Relaxed structures: P213 RuSi(110) on I41/a BaAu2O4(112)

2 cells of RuSi(110) on 1 of BaAu2O4(112), with [1-10] along [11-1]; the film is strained by +3.2% and −3.4% in the plane and +0.6% along its normal. The learned potential PET-MAD placed the film on the substrate, for up to three pairs of terminations. DFT then relaxed up to 6 Å on each side of the interface, with the rest of the substrate held and the rest of the film rigid, and the same atoms of each slab alone.

The interface (24 Au, 12 Ba, 48 O, 56 Ru and 56 Si atoms), relaxed in r2SCAN+rVV10:
196
Lattice="6.8618 0 0 0 9.0873 0 0 0 57.6" pbc="T T F"
O 0.055 6.757 6.996
Au 1.648 5.747 7.573
O 1.965 8.831 7.738
O 6.171 2.382 7.794
Au 0.179 8.186 8.4
O 5.023 2.078 8.516
Ba 1.943 2.261 8.517
Ba 5.506 4.827 8.55
Au 3.586 8.091 8.621
O 2.947 4.792 8.788
O 5.401 7.433 9.257
O 0.325 0.555 9.792
Au 5.377 1.225 10.325
O 0.759 3.973 10.293
Au 1.961 5.579 10.404
O 3.03 7.257 10.464
O 3.497 1.804 10.81
O 5.119 4.174 11.293
O 0.967 6.395 11.94
Ba 1.711 0.013 12.016
Au 3.401 3.416 12.006
Au 6.822 3.396 12.027
Ba 5.158 6.835 12.024
O 5.811 0.387 12.123
O 1.691 2.657 12.764
O 3.298 5.09 13.133
Au 4.909 1.136 13.74
Au 1.478 5.68 13.74
O 3.808 8.541 13.711
O 6.009 2.818 13.769
O 6.519 6.269 14.346
O 1.265 8.702 14.715
O 3.976 1.886 15.351
Ba 1.267 2.272 15.442
Ba 4.697 4.544 15.442
Au 2.982 7.951 15.442
Au 6.413 7.951 15.442
O 1.988 4.929 15.533
O 4.699 7.201 16.169
O 6.306 0.546 16.538
Au 4.486 1.136 17.144
O 6.817 3.997 17.115
Au 1.056 5.68 17.144
O 2.156 7.362 17.174
O 2.666 1.726 17.751
O 4.273 4.158 18.119
Ba 0.844 0 18.847
Au 2.56 3.408 18.847
Au 5.991 3.408 18.847
O 0.123 6.43 18.755
Ba 4.275 6.816 18.847
O 4.997 0.386 18.938
O 0.846 2.657 19.574
O 2.453 5.09 19.942
Au 4.064 1.136 20.549
Au 0.633 5.68 20.549
O 2.964 8.541 20.52
O 5.165 2.818 20.578
O 5.675 6.269 21.156
O 0.42 8.702 21.524
O 3.086 1.945 22.091
Ba 0.389 2.378 22.224
Au 2.141 7.944 22.244
Au 5.566 7.949 22.203
Ba 3.908 4.522 22.323
O 1.109 4.961 22.385
O 3.865 7.201 22.957
O 5.415 0.614 23.169
Au 3.608 1.117 23.818
Au 0.233 5.643 24.048
O 1.358 7.349 23.999
O 5.964 4.039 24.153
O 1.808 1.657 24.479
O 3.31 4.177 24.927
Ba 6.709 9.037 25.31
O 4.069 0.198 25.521
Au 1.709 3.271 25.642
Ba 3.395 6.752 25.605
O 6.334 6.357 25.892
Au 4.871 3.946 26.496
O 0.255 2.246 26.735
O 1.357 4.761 26.981
Au 3.22 1.248 27.072
Si 0.311 6.029 27.296
O 1.444 7.249 27.452
Si 0.953 1.425 28.026
Ru 0.02 3.775 28.372
Si 4.798 2.583 28.593
Ru 0.108 8.414 28.634
Si 4.888 7.153 28.73
Ru 4.323 4.869 29.231
Ru 4.355 0.356 29.355
Ru 2.52 2.545 29.412
Ru 2.467 7.176 29.389
Si 2.003 4.799 29.954
Ru 6.811 6.021 29.999
Si 1.991 0.277 30.173
Ru 6.78 1.594 30.195
Si 5.978 3.937 30.679
Si 5.989 8.522 30.777
Si 4.215 1.692 31.246
Si 4.172 6.208 31.187
Si 1.421 7.008 31.698
Si 1.404 2.534 31.804
Ru 3.396 3.851 31.773
Ru 3.407 8.365 31.806
Ru 0.835 0.352 32.604
Ru 0.835 4.89 32.58
Ru 5.934 7.143 32.622
Ru 5.911 2.639 32.669
Si 5.361 0.253 33.453
Ru 3.353 1.548 33.483
Si 5.361 4.797 33.453
Ru 3.353 6.091 33.483
Si 2.525 3.93 34.025
Si 2.525 8.474 34.025
Si 0.814 1.662 34.569
Si 0.814 6.206 34.569
Si 4.822 2.515 35.139
Ru 6.83 3.819 35.106
Si 4.822 7.059 35.139
Ru 6.83 8.362 35.106
Ru 4.259 0.351 35.941
Ru 4.259 4.894 35.941
Ru 2.498 2.625 36.004
Ru 2.498 7.169 36.004
Si 1.93 0.253 36.798
Ru 6.784 1.548 36.829
Si 1.93 4.797 36.798
Ru 6.784 6.091 36.829
Si 5.956 3.93 37.37
Si 5.956 8.474 37.37
Si 4.245 1.662 37.914
Si 4.245 6.206 37.914
Si 1.392 2.515 38.485
Ru 3.399 3.819 38.451
Si 1.392 7.059 38.485
Ru 3.399 8.362 38.451
Ru 0.828 0.351 39.287
Ru 5.929 2.625 39.349
Ru 0.828 4.894 39.287
Ru 5.929 7.169 39.349
Si 5.361 0.253 40.144
Si 5.361 4.797 40.144
Ru 3.353 1.548 40.175
Ru 3.353 6.091 40.175
Si 2.525 3.93 40.716
Si 2.525 8.474 40.716
Si 0.814 1.662 41.26
Si 0.814 6.206 41.26
Si 4.822 2.515 41.83
Ru 6.83 3.819 41.797
Si 4.822 7.059 41.83
Ru 6.83 8.362 41.797
Ru 4.259 0.351 42.632
Ru 4.259 4.894 42.632
Ru 2.498 2.625 42.695
Ru 2.498 7.169 42.695
Si 1.93 0.253 43.489
Ru 6.784 1.548 43.52
Si 1.93 4.797 43.489
Ru 6.784 6.091 43.52
Si 5.956 3.93 44.061
Si 5.956 8.474 44.061
Si 4.245 1.662 44.605
Si 4.245 6.206 44.605
Ru 3.399 3.819 45.143
Ru 3.399 8.362 45.143
Si 1.392 2.515 45.176
Si 1.392 7.059 45.176
Ru 0.822 0.332 45.949
Ru 0.822 4.876 45.949
Ru 5.911 2.606 46.02
Ru 5.911 7.149 46.02
Si 5.29 0.223 46.828
Si 5.29 4.767 46.828
Ru 3.341 1.571 46.859
Ru 3.341 6.115 46.859
Si 2.541 3.929 47.413
Si 2.541 8.473 47.413
Si 0.666 1.644 47.903
Si 0.666 6.187 47.903
Ru 6.794 3.822 48.414
Ru 6.794 8.366 48.414
Si 4.721 2.478 48.727
Si 4.721 7.021 48.727
Ru 4.153 0.246 49.266
Ru 2.331 2.545 49.332
Ru 4.153 4.79 49.266
Ru 2.331 7.088 49.332
Si 1.778 0.248 49.963
Si 1.778 4.792 49.963
Ru 6.616 1.589 50.132
Ru 6.616 6.132 50.132
Si 5.937 3.891 50.637
Si 5.937 8.435 50.637

The strained slab of P213 RuSi(110) alone (56 Ru and 56 Si atoms), relaxed in r2SCAN+rVV10:
112
Lattice="6.8618 0 0 0 9.0873 0 0 0 35.84" pbc="T T F"
Si 0.817 1.61 6.578
Si 0.817 6.154 6.578
Ru 0.057 3.848 7.096
Ru 0.057 8.391 7.096
Si 4.92 2.523 7.172
Si 4.92 7.067 7.172
Ru 4.371 0.303 7.909
Ru 4.371 4.847 7.91
Ru 2.586 2.527 7.97
Ru 2.586 7.071 7.97
Si 1.984 0.212 8.489
Si 1.984 4.755 8.489
Ru 6.823 1.552 8.823
Ru 6.823 6.096 8.823
Si 6.048 3.923 9.307
Si 6.048 8.466 9.307
Si 4.228 1.69 9.802
Si 4.228 6.233 9.802
Si 1.431 2.508 10.411
Ru 3.376 3.847 10.377
Si 1.431 7.052 10.411
Ru 3.376 8.391 10.377
Ru 0.82 0.35 11.234
Ru 0.82 4.894 11.234
Ru 5.906 2.636 11.284
Ru 5.906 7.179 11.284
Si 5.339 0.266 12.061
Ru 3.332 1.561 12.092
Si 5.339 4.81 12.061
Ru 3.332 6.104 12.092
Si 2.503 3.943 12.633
Si 2.503 8.487 12.633
Si 0.792 1.675 13.177
Si 0.792 6.219 13.177
Si 4.801 2.528 13.748
Ru 6.809 3.832 13.714
Si 4.801 7.072 13.748
Ru 6.809 8.376 13.714
Ru 4.237 0.364 14.55
Ru 4.237 4.907 14.55
Ru 2.476 2.639 14.612
Ru 2.476 7.182 14.612
Si 1.908 0.266 15.407
Ru 6.763 1.561 15.438
Si 1.908 4.81 15.407
Ru 6.763 6.104 15.438
Si 5.934 3.943 15.979
Si 5.934 8.487 15.979
Si 4.223 1.675 16.523
Si 4.223 6.219 16.523
Si 1.37 2.528 17.093
Ru 3.378 3.832 17.06
Si 1.37 7.072 17.093
Ru 3.378 8.376 17.06
Ru 0.807 0.364 17.895
Ru 0.807 4.907 17.895
Ru 5.907 2.639 17.958
Ru 5.907 7.182 17.958
Si 5.339 0.266 18.753
Ru 3.332 1.561 18.783
Si 5.339 4.81 18.753
Ru 3.332 6.104 18.783
Si 2.503 3.943 19.324
Si 2.503 8.487 19.324
Si 0.792 1.675 19.869
Si 0.792 6.219 19.869
Si 4.801 2.528 20.439
Ru 6.809 3.832 20.406
Si 4.801 7.072 20.439
Ru 6.809 8.376 20.406
Ru 4.237 0.364 21.241
Ru 4.237 4.907 21.241
Ru 2.476 2.639 21.303
Ru 2.476 7.182 21.303
Si 1.908 0.266 22.098
Ru 6.763 1.561 22.129
Si 1.908 4.81 22.098
Ru 6.763 6.104 22.129
Si 5.934 3.943 22.67
Si 5.934 8.487 22.67
Si 4.223 1.675 23.214
Si 4.223 6.219 23.214
Si 1.37 2.528 23.784
Ru 3.378 3.832 23.751
Si 1.37 7.072 23.784
Ru 3.378 8.376 23.751
Ru 0.801 0.345 24.558
Ru 5.889 2.619 24.629
Ru 0.801 4.889 24.558
Ru 5.889 7.162 24.629
Si 5.268 0.236 25.437
Si 5.268 4.78 25.437
Ru 3.32 1.584 25.468
Ru 3.32 6.128 25.468
Si 2.52 3.942 26.022
Si 2.52 8.486 26.022
Si 0.644 1.657 26.511
Si 0.644 6.2 26.511
Ru 6.773 3.835 27.023
Ru 6.773 8.379 27.023
Si 4.699 2.491 27.335
Si 4.699 7.034 27.335
Ru 4.132 0.26 27.875
Ru 2.309 2.558 27.941
Ru 4.132 4.803 27.875
Ru 2.309 7.101 27.941
Si 1.756 0.261 28.571
Si 1.756 4.805 28.571
Ru 6.594 1.602 28.741
Ru 6.594 6.145 28.741
Si 5.916 3.905 29.245
Si 5.916 8.448 29.245
